Relaxed structures: P21 HfZrO4(10-2) [ferroelectric hafnia (210)] on Cmc21 Si2N2O(100)

1 cell of HfZrO4(10-2) on 2 of Si2N2O(100), with [010] along [001]; the film is strained by −3.4% and −4.2% in the plane and +3.0% along its normal. The learned potential PET-MAD placed the film on the substrate, for up to three pairs of terminations. DFT then relaxed up to 6 Å on each side of the interface, with the rest of the substrate held and the rest of the film rigid, and the same atoms of each slab alone.

The interface (16 Hf, 40 N, 84 O, 40 Si and 16 Zr atoms), relaxed in r2SCAN+rVV10:
196
Lattice="4.8488 0 0 0 10.9786 0 0 0 56" pbc="T T F"
O 0.34 1.614 7.157
O 0.34 7.104 7.157
Si 0.057 1.877 8.626
Si 0.057 7.366 8.626
N 3.216 2.065 9.198
N 0.759 3.452 9.223
Si 2.4 3.494 9.185
N 3.216 7.554 9.198
N 0.759 8.941 9.223
Si 2.4 8.983 9.185
N 3.203 4.841 9.716
N 3.203 10.331 9.716
N 0.746 0.736 9.814
N 0.746 6.225 9.814
Si 2.412 0.851 10.117
Si 0.031 4.72 10.125
Si 2.412 6.34 10.117
Si 0.031 10.209 10.125
O 2.706 1.145 11.69
O 0.224 4.321 11.69
O 2.706 6.635 11.69
O 0.224 9.81 11.69
Si 2.423 0.83 13.259
Si 4.848 4.659 13.259
Si 2.423 6.319 13.259
Si 4.848 10.149 13.259
N 0.749 0.682 13.621
N 3.174 4.807 13.621
N 0.749 6.172 13.621
N 3.174 10.296 13.621
N 3.174 2.062 14.198
N 0.749 3.427 14.198
N 3.174 7.551 14.198
N 0.749 8.916 14.198
Si 4.848 1.915 14.56
Si 2.423 3.575 14.56
Si 4.848 7.404 14.56
Si 2.423 9.064 14.56
O 0.255 1.574 16.128
O 2.679 3.915 16.128
O 0.255 7.064 16.128
O 2.679 9.405 16.128
Si 4.848 1.915 17.696
Si 2.423 3.575 17.696
Si 4.848 7.404 17.696
Si 2.423 9.064 17.696
N 3.174 2.062 18.058
N 0.749 3.427 18.058
N 3.174 7.551 18.058
N 0.749 8.916 18.058
N 0.749 0.682 18.635
N 3.174 4.807 18.635
N 0.749 6.172 18.635
N 3.174 10.296 18.635
Si 2.423 0.83 18.997
Si 4.848 4.659 18.997
Si 2.423 6.319 18.997
Si 4.848 10.149 18.997
O 2.679 1.171 20.565
O 0.255 4.319 20.565
O 2.679 6.66 20.565
O 0.255 9.808 20.565
Si 2.423 0.83 22.133
Si 4.848 4.659 22.133
Si 2.423 6.319 22.133
Si 4.848 10.149 22.133
N 0.749 0.682 22.496
N 3.174 4.807 22.496
N 0.749 6.172 22.496
N 3.174 10.296 22.496
N 3.174 2.062 23.072
N 0.749 3.427 23.072
N 3.174 7.551 23.072
N 0.749 8.916 23.072
Si 4.848 1.915 23.435
Si 2.423 3.575 23.435
Si 4.848 7.404 23.435
Si 2.423 9.064 23.435
O 0.34 1.588 24.985
O 2.61 3.873 25.027
O 0.387 7.085 24.976
O 2.582 9.419 25.017
Si 0.024 7.277 26.543
Si 0.026 1.773 26.561
Si 2.437 3.41 26.58
Si 2.422 8.905 26.556
N 3.167 7.356 26.663
N 3.185 1.87 26.799
N 0.793 3.233 27.11
N 0.783 8.73 27.128
N 0.761 0.476 27.408
N 0.769 5.99 27.424
N 3.214 4.606 27.532
N 3.208 10.075 27.538
Si 2.444 0.635 27.734
Si 2.462 6.162 27.687
Si 0.036 4.521 27.987
Si 0.009 10.018 28.012
O 2.882 6.684 29.13
O 2.608 0.994 29.278
O 0.222 4.557 29.652
O 0.159 10.117 29.704
Zr 4.044 6.206 30.613
Hf 1.383 0.67 30.747
O 0.54 7.66 30.931
O 0.051 2.149 31.084
O 2.475 2.222 31.513
O 2.434 5.345 31.549
O 2.979 7.781 31.468
Hf 4.244 9.238 31.621
Zr 1.249 3.758 31.694
O 2.534 10.415 31.826
O 0.034 5.601 32.571
O 0.153 10.964 32.588
Hf 1.633 7.039 32.714
Zr 3.87 1.737 32.93
O 0.329 3.26 33.441
O 0.309 8.512 33.403
O 2.729 3.471 33.63
O 2.757 8.599 33.794
O 2.263 1.041 34.017
Zr 1.577 10.172 34.032
Hf 4.019 4.849 34.346
O 2.289 5.982 34.331
O 4.62 1.548 35.101
Hf 1.581 2.646 35.154
Zr 3.981 8.352 35.412
O 4.687 6.481 35.452
O 0.394 9.978 35.735
O 2.806 10.085 35.916
O 0.38 4.13 35.977
O 2.827 4.203 36.096
O 2.181 7.752 36.339
Zr 1.597 5.854 36.456
Hf 4.032 0.552 36.743
O 2.177 1.577 36.738
Hf 1.609 9.343 37.549
O 4.602 8.318 37.555
Zr 4.022 4.039 37.836
O 4.605 2.143 37.955
O 0.402 5.691 38.195
O 2.806 5.766 38.313
O 0.38 10.789 38.374
O 2.827 10.863 38.493
O 2.181 3.433 38.737
Zr 1.597 1.535 38.854
Hf 4.032 7.212 39.141
O 2.177 8.237 39.135
Hf 1.609 5.024 39.947
O 4.602 3.999 39.953
Zr 4.022 10.698 40.234
O 4.605 8.803 40.352
O 0.402 1.371 40.593
O 2.806 1.447 40.711
O 0.38 6.47 40.772
O 2.827 6.543 40.891
O 2.181 10.093 41.134
Zr 1.597 8.194 41.252
Hf 4.032 2.893 41.538
O 2.177 3.918 41.533
Hf 1.609 0.704 42.344
O 4.602 10.658 42.35
Zr 4.022 6.379 42.631
O 4.605 4.483 42.75
O 0.402 8.031 42.991
O 2.806 8.106 43.109
O 0.38 2.151 43.17
O 2.827 2.224 43.289
O 2.218 5.779 43.547
Zr 1.602 3.887 43.666
Hf 3.997 9.575 43.932
O 2.132 10.584 43.943
O 4.707 6.263 44.748
Hf 1.586 7.39 44.709
Zr 4.017 2.082 44.999
O 4.549 0.177 45.163
O 0.468 3.643 45.407
O 2.86 3.828 45.518
O 0.319 8.806 45.512
O 2.755 8.911 45.675
O 2.2 1.461 45.951
Zr 1.488 10.54 46.069
Hf 4.175 5.162 46.397
O 2.442 6.449 46.356
O 4.66 1.954 47.177
Hf 1.761 3.048 47.268
Zr 3.866 8.643 47.399
O 0.049 6.894 47.51
O 2.715 10.444 47.713
O 0.546 4.496 47.894
O 0.284 10.123 47.957
O 2.975 4.572 48.055
Zr 1.796 6.187 48.232
Hf 3.891 0.775 48.454
O 2.301 1.891 48.856
O 2.7 7.83 48.855

The strained slab of P21 HfZrO4(10-2) [ferroelectric hafnia (210)] alone (16 Hf, 64 O and 16 Zr atoms), relaxed in r2SCAN+rVV10:
96
Lattice="4.8488 0 0 0 10.9786 0 0 0 32" pbc="T T F"
O 0.335 4.577 6.626
O 0.04 10.199 6.716
Zr 4.166 6.102 7.278
Hf 1.21 0.538 7.524
O 0.538 7.626 7.547
O 0.029 2.088 7.711
O 2.93 7.794 7.704
O 2.494 2.172 7.824
O 2.506 5.366 8.132
Zr 1.293 3.733 8.198
Hf 4.192 9.186 8.297
O 2.571 10.473 8.539
O 0.055 5.721 9.185
Hf 1.737 7.072 9.195
O 0.177 0.012 9.28
Zr 3.812 1.777 9.456
O 0.305 3.299 9.96
O 0.451 8.5 10.036
O 2.713 3.476 10.122
O 2.921 8.59 10.217
O 2.226 1.077 10.564
Zr 1.673 10.158 10.599
Hf 4.017 4.859 10.888
O 2.298 6.006 10.866
O 4.594 1.61 11.653
Hf 1.567 2.665 11.685
O 4.676 6.479 12.032
Zr 4.048 8.357 11.958
O 0.416 10.014 12.284
O 2.826 10.107 12.441
O 0.4 4.152 12.502
O 2.847 4.225 12.622
O 2.201 7.774 12.865
Zr 1.617 5.876 12.982
Hf 4.052 0.574 13.269
O 2.197 1.599 13.264
O 4.622 8.34 14.081
Hf 1.629 9.365 14.075
Zr 4.042 4.061 14.362
O 4.625 2.165 14.481
O 0.422 5.713 14.721
O 2.826 5.788 14.839
O 0.4 10.811 14.9
O 2.847 10.884 15.019
O 2.201 3.455 15.263
Zr 1.617 1.556 15.38
Hf 4.052 7.234 15.667
O 2.197 8.258 15.661
O 4.622 4.021 16.479
Hf 1.629 5.045 16.473
Zr 4.042 10.72 16.76
O 4.625 8.824 16.878
O 0.422 1.393 17.119
O 2.826 1.469 17.237
O 0.4 6.492 17.298
O 2.847 6.565 17.417
O 2.201 10.114 17.66
Zr 1.617 8.216 17.778
Hf 4.052 2.914 18.064
O 2.197 3.939 18.059
Hf 1.629 0.726 18.87
O 4.622 10.68 18.876
Zr 4.042 6.401 19.157
O 4.625 4.505 19.276
O 0.422 8.053 19.517
O 2.826 8.128 19.635
O 0.4 2.173 19.696
O 2.847 2.246 19.815
O 2.238 5.801 20.073
Zr 1.622 3.909 20.192
Hf 4.016 9.597 20.458
O 2.152 10.605 20.469
Hf 1.606 7.412 21.235
O 4.727 6.285 21.274
Zr 4.037 2.104 21.525
O 4.569 0.199 21.689
O 0.488 3.665 21.933
O 2.88 3.85 22.044
O 0.339 8.828 22.038
O 2.775 8.933 22.201
O 2.22 1.483 22.477
Zr 1.508 10.562 22.595
Hf 4.195 5.183 22.923
O 2.462 6.471 22.882
O 4.68 1.976 23.703
Hf 1.781 3.07 23.794
Zr 3.886 8.664 23.925
O 0.069 6.915 24.036
O 2.735 10.466 24.239
O 0.566 4.517 24.419
O 0.303 10.145 24.483
O 2.995 4.594 24.581
Zr 1.815 6.209 24.758
Hf 3.911 0.797 24.98
O 2.321 1.913 25.382
O 2.72 7.852 25.381
